Relaxed surfaces of LiTiCrO4 (P4322)

Miller indices refer to the conventional cell with roughly a = 5.9 Å, c = 8.3 Å. A slab's termination, or an adsorbate's site, needn't be the most stable one. Unless it was free, the lattice is the bulk crystal's, which may come from another functional.

A (001) slab (16 Cr, 16 Li, 64 O and 16 Ti atoms), relaxed in r2SCAN with the first 50 atoms held:
112
Lattice="8.2996 0 0 0 8.2996 0 0 0 30.3511" pbc="T T F"
Ti 7.217 1.082 11.606
Cr 1.03 3.12 11.606
Ti 3.067 5.232 11.606
Cr 5.18 7.269 11.606
O 0.925 1.129 11.717
O 7.35 3.002 11.694
O 5.075 5.279 11.717
O 3.2 7.152 11.694
Li 4.15 2.078 12.642
Li 0 6.228 12.642
O 7.375 1.129 13.566
O 0.95 3.002 13.589
O 3.225 5.279 13.566
O 5.099 7.152 13.589
Ti 1.082 1.082 13.678
Cr 7.269 3.12 13.678
Ti 5.232 5.232 13.678
Cr 3.12 7.269 13.678
O 3.002 0.95 13.766
O 5.279 3.225 13.789
O 7.152 5.099 13.766
O 1.129 7.375 13.789
Li 6.228 0 14.713
Li 2.078 4.15 14.713
O 1.129 0.925 15.638
O 5.279 5.075 15.638
Cr 3.12 1.03 15.749
Ti 5.232 3.067 15.749
O 7.152 3.2 15.661
Cr 7.269 5.18 15.749
Ti 1.082 7.217 15.749
O 3.002 7.35 15.661
O 5.099 1.148 15.838
O 0.95 5.298 15.838
O 3.225 3.021 15.861
O 7.375 7.171 15.861
Li 0 2.072 16.785
Li 4.15 6.222 16.785
O 3.2 1.148 17.733
O 5.075 3.021 17.71
O 7.35 5.298 17.733
O 0.925 7.171 17.71
Cr 5.18 1.03 17.821
Ti 3.067 3.067 17.821
Cr 1.03 5.18 17.821
Ti 7.217 7.217 17.821
O 7.171 0.925 17.933
O 1.148 3.2 17.91
O 3.021 5.075 17.933
O 5.298 7.35 17.91
O 1.24 0.845 7.383
O 5.39 4.994 7.383
O 7.176 3.264 7.452
O 3.026 7.414 7.452
Cr 3.127 0.995 7.605
O 5.052 1.218 7.588
O 3.259 2.995 7.62
Cr 7.277 5.145 7.605
O 0.902 5.368 7.588
O 7.408 7.145 7.62
Ti 5.367 3.163 7.669
Ti 1.217 7.313 7.669
Li 0.061 2.056 8.317
Li 4.211 6.205 8.317
Ti 3.001 3.163 9.431
Ti 7.151 7.313 9.431
Cr 5.16 1.057 9.544
O 3.194 1.175 9.487
O 5.096 3.047 9.511
Cr 1.01 5.206 9.544
O 7.344 5.325 9.487
O 0.947 7.197 9.511
O 7.165 0.957 9.647
O 1.117 3.218 9.631
O 3.015 5.107 9.647
O 5.267 7.368 9.631
Li 2.093 0.023 10.604
Li 6.243 4.172 10.604
O 5.296 0.952 11.545
O 3.006 3.254 11.507
O 1.146 5.102 11.545
O 7.156 7.404 11.507
Li 6.239 4.135 18.772
Li 2.089 8.285 18.772
O 5.289 0.951 19.814
O 3.014 3.242 19.849
O 1.139 5.101 19.815
O 7.164 7.392 19.849
O 0.951 1.13 19.904
Ti 7.177 1.099 19.866
Cr 1.027 3.129 19.891
Ti 3.027 5.249 19.866
O 5.101 5.28 19.904
Cr 5.177 7.279 19.891
O 7.349 3.017 19.972
O 3.199 7.167 19.972
Li 4.262 1.992 21.011
Li 0.112 6.142 21.011
Ti 1.165 0.959 21.734
Ti 5.315 5.109 21.734
O 7.422 1.141 21.851
O 0.951 2.965 21.901
Cr 7.255 3.17 21.915
O 3.272 5.291 21.851
O 5.101 7.114 21.901
Cr 3.105 7.319 21.915
O 2.971 0.978 22.073
O 5.285 3.307 22.091
O 7.12 5.128 22.073
O 1.135 7.457 22.091
Li 2.698 3.542 22.285
Li 6.848 7.692 22.285

A (310) slab (24 Cr, 24 Li, 96 O and 24 Ti atoms), relaxed in r2SCAN:
168
Lattice="8.2876 0 0 0 18.5585 0 0 0 25.8377" pbc="T T F"
O 6.598 2.225 7.404
O 2.359 11.506 7.567
Li 5.225 15.113 7.573
O 0.3 15.981 7.717
O 4.357 6.748 7.77
O 8.107 7.01 7.776
O 3.853 16.257 7.781
O 1.867 2.282 7.962
Cr 6.284 6.698 7.987
Cr 3.957 11.458 8.021
O 6.098 11.482 8.017
Ti 8.139 2.155 8.067
Ti 2.102 15.966 8.218
Li 3.355 8.236 8.453
Li 7.54 17.418 8.493
O 3.975 0.379 8.725
O 6.014 5.048 8.668
Li 5.183 1.859 8.821
Ti 4.162 5.299 8.847
O 8.189 9.657 8.825
Cr 0.018 14.417 8.848
O 0.105 0.496 8.86
Cr 2.178 0.558 8.918
O 2.203 5.05 8.856
O 4.344 9.795 8.922
O 1.94 14.348 8.896
O 6.316 14.365 8.85
Ti 6.386 9.94 8.978
Li 1.09 11.19 8.985
Ti 0.104 7.833 9.332
O 6.341 7.958 9.373
Cr 4.158 17.247 9.545
Ti 2.128 3.301 9.57
O 4.024 3.384 9.643
O 2.164 17.238 9.581
O 0.033 3.098 9.67
O 4.237 12.373 9.703
Cr 6.186 12.568 9.668
O 8.175 12.67 9.745
O 6.14 17.088 9.743
O 1.994 7.872 9.773
Li 7.25 4.656 10.119
Li 3.132 13.833 10.268
O 1.958 1.495 10.534
O 4.035 5.948 10.574
Cr 2.014 6.033 10.589
O 0.065 6.227 10.558
O 6.147 10.775 10.594
O 8.157 15.186 10.577
Ti 6.139 15.324 10.607
O 4.233 15.444 10.632
Cr 0.018 1.361 10.68
O 6.307 1.351 10.712
Ti 4.068 10.669 10.719
O 2.169 10.638 10.753
Li 5.196 7.48 11.048
Li 1.011 16.711 11.123
O 2.135 4.212 11.344
O 6.304 13.541 11.404
O 4.223 17.96 11.435
Cr 4.095 4.164 11.5
O 0.097 8.706 11.472
Ti 0.003 13.369 11.526
Cr 6.198 18.089 11.473
O 6.092 4.114 11.62
Ti 1.942 8.799 11.596
O 4.02 8.967 11.598
O 8.184 18.202 11.637
O 1.929 13.413 11.718
Li 3.097 0.939 11.988
Li 7.278 10.192 12.089
Ti 6.18 2.348 12.316
O 1.945 7.021 12.299
O 6.072 16.275 12.29
Cr 8.246 6.959 12.382
Ti 4.036 16.334 12.41
O 8.136 2.163 12.468
O 4.225 2.448 12.498
O 4.023 11.477 12.463
Cr 2.047 11.595 12.514
O 0.058 11.747 12.526
O 6.266 6.941 12.573
O 2.135 16.2 12.61
Li 1.028 3.708 12.865
Li 5.172 12.995 12.974
O 6.278 0.502 13.229
O 4.202 4.956 13.313
Cr 6.191 5.108 13.326
O 2.122 9.762 13.266
O 0.082 14.255 13.342
Ti 8.18 0.369 13.43
O 8.167 5.226 13.376
O 3.992 14.54 13.372
O 1.928 0.428 13.549
Cr 4.102 9.744 13.458
O 6.088 9.682 13.541
Ti 2.036 14.355 13.524
Li 3.134 6.51 13.75
Li 7.241 15.764 13.852
O 6.073 3.289 14.122
O 8.165 7.735 14.241
Ti 6.086 7.904 14.244
O 1.949 12.589 14.219
O 4.04 17.059 14.203
Ti 4.147 3.334 14.314
Cr 8.239 12.539 14.339
O 2.161 3.162 14.435
O 4.241 7.997 14.367
Cr 2.054 17.173 14.366
O 0.079 17.301 14.404
O 6.278 12.49 14.496
Li 5.155 18.55 14.716
Li 1.053 9.223 14.791
Ti 8.212 6.035 15.12
O 6.313 6.065 15.087
O 2.163 15.352 15.128
O 0.089 1.259 15.208
Ti 1.995 1.379 15.233
O 2.003 5.928 15.245
Cr 6.158 10.67 15.25
Cr 4.162 15.341 15.16
O 4.013 1.517 15.262
O 4.209 10.476 15.281
O 8.179 10.755 15.265
O 6.102 15.208 15.305
Li 7.275 2.871 15.571
Li 3.106 12.046 15.72
O 4.031 4.033 16.095
O 0.093 4.33 16.136
O 6.138 8.831 16.066
O 1.997 18.173 16.097
Cr 2.042 4.135 16.171
O 8.167 13.319 16.197
O 4.177 13.605 16.17
Ti 6.272 13.401 16.27
Cr 0.014 18.014 16.295
O 6.308 18.023 16.258
O 2.197 8.745 16.466
Ti 4.248 8.871 16.508
O 6.083 2.354 16.944
Li 5.234 5.514 16.854
Ti 2.242 6.763 16.861
O 0.201 6.908 16.917
Cr 6.322 16.144 16.922
O 2.172 2.337 16.989
Cr 4.161 2.286 16.991
O 4.045 7.046 17.014
Ti 0.018 11.404 16.992
O 6.347 11.652 16.983
Li 1.039 14.844 17.019
O 4.249 16.207 16.979
O 8.119 16.324 17.115
O 1.87 11.655 17.172
Li 3.396 17.843 17.347
Li 7.498 8.468 17.387
Ti 6.245 0.737 17.621
O 1.954 5.221 17.822
Cr 8.1 5.246 17.818
Ti 3.996 14.548 17.772
Cr 2.14 10.005 17.852
O 6.011 14.421 17.877
O 7.996 0.446 18.059
O 4.444 0.721 18.122
O 3.964 9.693 18.063
O 0.213 9.955 18.07
Li 1.08 1.591 18.266
O 6.503 5.198 18.273
O 2.455 14.48 18.436

A (310) slab (24 Cr, 24 Li, 96 O and 24 Ti atoms), relaxed in r2SCAN:
168
Lattice="8.2876 0 0 0 18.5585 0 0 0 25.8403" pbc="T T F"
O 1.843 8.664 7.527
O 5.815 18.109 7.456
Li 6.934 12.682 7.563
O 7.96 3.906 7.751
O 4.405 4.316 7.84
O 3.945 13.207 7.759
O 0.201 13.527 7.836
O 2.257 18 7.944
Cr 0.257 8.694 7.994
O 6.385 8.766 7.987
Cr 2.011 13.193 8.067
Ti 4.264 17.995 8.097
Ti 6.124 3.898 8.199
Li 0.795 5.402 8.399
Li 4.801 14.644 8.588
O 4.28 6.961 8.769
O 2.228 11.554 8.751
O 6.141 11.591 8.827
Cr 4.078 11.712 8.834
O 0.117 16.202 8.78
O 1.936 2.302 8.89
O 6.345 2.292 8.883
Ti 0.049 2.412 8.908
O 8.149 7.009 8.86
Cr 6.187 7.079 8.883
O 4.038 16.329 8.875
Ti 1.867 16.41 8.948
Li 7.172 17.7 8.928
Li 3.099 8.472 8.967
Ti 4.03 5.328 9.419
O 2.007 14.528 9.42
O 6.099 5.177 9.55
Ti 6.255 9.826 9.488
Cr 0.012 14.401 9.535
O 0.1 0.625 9.646
O 4.07 0.346 9.719
Cr 2.072 0.501 9.672
O 2.156 5.043 9.735
O 8.213 9.599 9.683
O 4.304 9.881 9.729
O 6.301 14.352 9.762
Li 1.061 11.104 10.153
Li 5.165 1.795 10.268
O 6.341 7.978 10.519
O 0.12 3.16 10.564
Ti 2.254 3.214 10.65
O 4.075 3.382 10.606
O 4.268 12.416 10.607
Cr 6.252 12.547 10.592
O 8.236 12.68 10.619
O 2.136 17.266 10.563
Ti 0.006 7.847 10.679
O 1.963 7.867 10.73
O 6.116 17.127 10.736
Cr 4.144 17.16 10.716
Li 7.246 4.69 11.134
Li 3.115 13.952 11.071
O 1.999 1.461 11.39
O 4.061 5.891 11.383
O 6.146 10.723 11.369
Ti 6.271 15.346 11.434
Cr 0.017 1.36 11.527
Cr 2.108 6.03 11.509
Ti 4.223 10.673 11.508
O 8.201 15.19 11.461
O 0.11 6.159 11.593
O 4.285 15.43 11.618
O 6.336 1.358 11.7
O 2.229 10.586 11.653
Li 5.17 7.378 11.997
Li 1.023 16.707 12.077
O 2.201 4.209 12.284
O 6.373 13.533 12.299
Cr 4.194 4.232 12.407
O 0.138 8.67 12.433
Ti 0.072 13.435 12.357
Ti 2.127 8.795 12.481
O 4.08 8.946 12.505
O 4.263 17.944 12.497
Cr 6.252 18.1 12.475
O 8.228 18.242 12.524
O 6.173 4.134 12.607
O 2.009 13.437 12.591
Li 3.124 0.91 12.945
Li 7.268 10.225 12.896
O 2.029 7.001 13.233
O 6.153 16.257 13.249
O 8.223 2.189 13.335
O 4.084 11.451 13.317
O 0.119 11.75 13.343
Ti 6.271 2.34 13.359
O 4.281 2.465 13.408
Cr 0.05 6.903 13.434
Cr 2.108 11.593 13.366
O 2.229 16.16 13.541
Ti 4.216 16.259 13.483
O 6.345 6.927 13.556
Li 1.027 3.757 13.844
Li 5.167 12.986 13.764
O 2.192 9.777 14.141
O 6.372 0.549 14.187
O 4.254 4.976 14.247
O 0.141 14.264 14.222
Ti 0.08 0.462 14.333
Cr 6.252 5.106 14.331
Cr 4.16 9.775 14.313
Ti 2.127 14.347 14.407
O 4.057 14.503 14.379
O 2.002 0.412 14.472
O 8.205 5.244 14.458
O 6.142 9.674 14.451
Li 3.102 6.446 14.707
Li 7.259 15.741 14.77
O 6.107 3.268 15.11
Cr 0 12.533 15.125
O 1.972 12.567 15.104
Ti 4.15 3.288 15.161
O 8.218 7.753 15.235
Ti 6.398 7.921 15.19
O 4.093 17.013 15.222
Cr 2.108 17.146 15.248
O 0.124 17.278 15.233
O 2.197 3.157 15.322
O 4.264 7.975 15.276
O 6.28 12.427 15.277
Li 1.022 9.34 15.572
Li 5.205 0.031 15.687
O 0.16 1.254 16.112
O 6.3 6.092 16.105
O 8.214 10.789 16.122
O 2.157 15.341 16.078
O 4.069 1.536 16.157
O 4.244 10.51 16.195
Cr 6.216 10.634 16.169
O 1.955 5.958 16.291
Cr 4.156 15.293 16.305
Ti 2.111 1.309 16.352
Ti 8.174 5.808 16.421
O 6.151 15.166 16.421
Li 7.243 2.663 16.873
Ti 4.192 8.723 16.932
Li 3.028 11.993 16.912
Ti 6.011 13.283 16.892
Cr 2.044 4.056 16.958
O 4.005 4.126 16.98
O 2.201 8.843 16.958
O 6.08 8.833 16.951
O 8.182 13.364 16.965
Cr 8.222 17.982 17.007
O 1.997 18.103 17.014
O 0.136 4.175 17.071
O 4.261 13.491 17.06
O 6.371 18.139 17.09
Li 0.658 15.049 17.252
Li 4.938 5.733 17.441
Ti 1.981 7.238 17.641
Ti 0.12 11.699 17.744
Cr 4.401 2.441 17.847
Cr 6.155 16.501 17.773
O 2.242 2.369 17.853
O 6.401 11.693 17.897
O 0.261 6.819 18
O 4.345 16.166 18.004
O 3.816 7.229 18.089
O 8.089 16.486 18.081
O 5.986 2.471 18.313
Li 2.79 17.012 18.278
O 1.671 11.584 18.385

A (312) slab (32 Cr, 32 Li, 128 O and 32 Ti atoms, net moment 2.4 μB), relaxed in r2SCAN with the first 112 atoms held:
224
Lattice="11.7289 0 0 0.017 14.3684 0 0 0 29.965" pbc="T T F"
Ti 3.694 3.65 11.621
Cr 6.6 3.598 11.594
Cr 9.521 3.59 11.6
Ti 0.698 3.598 11.658
O 6.742 7.243 11.703
O 9.39 7.229 11.683
O 0.875 7.254 11.666
O 3.523 7.267 11.686
O 5.112 2.453 12.275
O 11.006 2.465 12.297
Li 2.194 0.607 12.448
O 2.195 2.584 12.432
Ti 8.094 5.993 12.395
O 2.217 9.403 12.44
Li 2.204 11.38 12.447
Ti 5.107 13.126 12.431
Li 8.054 0.604 12.451
O 8.058 2.567 12.468
Cr 2.193 5.993 12.458
O 8.051 9.42 12.459
Li 8.069 11.383 12.452
Cr 11.008 13.186 12.453
O 5.134 9.509 12.616
O 10.999 9.547 12.612
O 0.855 4.733 13.207
O 3.537 4.733 13.206
O 6.753 4.744 13.222
O 9.368 4.744 13.222
Cr 0.729 8.38 13.293
Ti 6.63 8.441 13.315
Cr 9.536 8.389 13.287
Ti 3.635 8.389 13.351
O 0.598 12.019 13.377
O 3.811 12.044 13.359
O 9.679 12.034 13.397
O 6.459 12.058 13.38
O 8.048 7.244 13.968
O 2.214 7.256 13.99
Li 5.124 1.802 14.141
Li 10.988 1.806 14.146
Ti 8.027 3.548 14.125
Cr 2.199 3.608 14.146
Li 5.13 5.398 14.142
Li 10.991 5.394 14.144
O 5.131 7.374 14.126
Ti 11.031 10.784 14.088
O 5.153 14.194 14.134
O 10.994 7.358 14.161
Cr 5.129 10.784 14.152
O 10.988 14.211 14.153
O 2.207 14.338 14.305
O 8.07 14.299 14.309
O 0.575 9.534 14.916
O 3.791 9.523 14.9
O 6.474 9.524 14.9
O 9.69 9.535 14.915
Cr 0.744 13.179 14.981
Cr 3.665 13.171 14.987
Ti 6.571 13.179 15.045
Ti 9.567 13.231 15.008
O 3.517 2.441 15.071
O 0.869 2.456 15.091
O 6.731 2.466 15.053
O 9.379 2.48 15.074
O 5.15 12.047 15.684
O 10.985 12.035 15.662
Ti 2.221 1.206 15.782
Cr 8.049 1.206 15.846
O 2.178 4.633 15.846
O 8.073 4.616 15.828
Li 2.196 6.596 15.839
Li 8.06 6.593 15.835
Ti 10.963 8.339 15.819
Cr 5.136 8.399 15.84
Li 2.198 10.185 15.838
Li 8.067 10.188 15.836
O 8.068 12.165 15.82
O 2.202 12.148 15.855
O 10.99 4.722 16.003
O 5.126 4.76 15.999
O 0.897 14.326 16.609
O 3.512 14.325 16.61
O 6.728 14.314 16.594
O 9.41 14.315 16.594
Cr 3.663 3.602 16.675
Cr 6.585 3.593 16.681
Ti 9.491 3.602 16.739
Ti 0.757 3.653 16.702
O 9.667 7.257 16.747
O 3.806 7.247 16.784
O 6.454 7.232 16.764
O 0.586 7.271 16.767
O 2.175 2.457 17.356
O 8.07 2.469 17.378
Li 5.118 0.607 17.532
Li 10.986 0.61 17.53
O 5.122 2.57 17.549
O 10.987 2.587 17.514
Ti 5.158 5.997 17.476
Cr 10.985 5.997 17.54
O 5.115 9.423 17.54
O 11.009 9.407 17.522
Li 5.132 11.387 17.533
Li 10.997 11.383 17.528
Ti 2.171 13.129 17.512
Cr 8.072 13.19 17.534
O 2.197 9.512 17.697
O 8.063 9.551 17.693
O 0.601 4.737 18.287
O 3.817 4.748 18.303
O 6.431 4.747 18.303
O 9.647 4.736 18.288
O 5.192 9.226 7.41
O 10.98 9.282 7.416
Cr 2.271 13.122 7.395
Ti 8.051 13.053 7.549
O 2.201 9.419 7.562
O 8.044 9.377 7.586
Li 5.133 11.078 7.585
Li 11.041 11.136 7.588
O 9.877 4.459 7.993
O 6.707 11.984 8.142
O 3.581 11.938 8.205
O 0.882 12.016 8.194
O 9.411 12 8.151
Cr 0.67 8.357 8.328
Cr 3.739 8.39 8.335
Ti 6.492 8.382 8.416
Ti 9.637 8.451 8.367
O 10.95 7.265 8.92
Ti 2.232 10.728 8.886
O 8.082 14.235 8.921
O 5.118 7.209 8.951
O 8.071 7.298 9.044
Cr 8.048 10.712 9.025
Li 8.488 5.45 9.086
O 2.241 7.32 9.11
O 2.171 14.262 9.055
Ti 10.758 3.647 9.182
O 5.129 14.299 9.212
O 10.978 14.259 9.227
Li 7.998 1.717 9.34
Li 2.162 1.716 9.447
Li 3.308 5.738 9.692
O 0.876 9.518 9.817
O 3.521 9.537 9.83
O 0.528 2.523 9.878
O 6.712 9.527 9.867
O 9.409 9.553 9.856
Cr 3.701 13.166 9.888
Cr 6.538 13.174 9.909
Ti 0.824 13.252 9.895
O 9.61 2.423 9.974
Ti 9.585 13.15 10.033
O 3.689 2.373 10.118
O 6.509 2.379 10.075
O 2.156 12.007 10.499
O 8.098 12.039 10.498
Ti 5.122 1.337 10.587
Cr 10.992 1.203 10.731
O 10.95 4.671 10.73
Li 11.007 6.637 10.746
O 5.136 12.109 10.723
O 10.988 12.129 10.718
Li 5.263 6.564 10.837
Ti 2.164 8.323 10.787
Cr 8.075 8.367 10.791
Li 5.105 10.19 10.826
Li 11.024 10.169 10.814
O 2.148 4.739 10.902
O 5.014 4.702 10.895
O 8.102 4.761 10.89
O 3.807 14.234 11.508
O 6.461 14.245 11.494
O 0.61 14.318 11.476
O 9.652 14.314 11.487
Cr 6.606 8.403 18.374
O 9.37 12.037 18.369
O 0.939 12.057 18.449
Ti 0.733 8.341 18.499
Ti 3.677 8.383 18.494
Cr 9.474 8.369 18.454
O 3.531 12.124 18.49
O 6.711 12.104 18.481
Li 2.216 5.486 18.991
Li 8.052 5.502 18.99
O 5.112 7.234 19.026
O 8.146 7.344 18.975
O 10.993 7.259 19.044
O 2.199 7.348 19.095
Ti 5.132 3.437 19.175
Cr 10.998 3.54 19.18
O 8.101 14.251 19.246
Li 2.313 1.885 19.272
Ti 8.048 10.609 19.332
Cr 2.171 10.703 19.276
O 2.227 14.244 19.253
O 11.002 14.311 19.313
Li 8.152 1.922 19.438
O 5.158 14.311 19.415
O 9.523 9.567 19.822
O 3.578 9.743 19.839
O 6.673 9.612 19.904
O 0.832 9.707 19.858
Cr 9.619 13.016 19.913
O 0.692 2.541 19.954
Ti 6.746 13.22 19.989
O 3.894 2.518 20.15
O 6.418 2.532 20.126
Ti 3.507 13.208 20.121
Cr 0.661 13.179 20.181
O 9.854 2.485 20.286
Ti 11.299 1.296 20.584
Li 5.144 10.301 20.671
Li 11.002 10.3 20.724
O 8.092 12.044 20.692
Cr 5.17 1.254 20.777
O 2.217 12.059 20.766
O 10.932 12.136 20.774
O 5.17 12.185 21.06
O 0.376 0.109 21.627
O 3.86 0.006 21.725
O 6.491 0.02 21.704
Cr 5.211 13.385 22.401
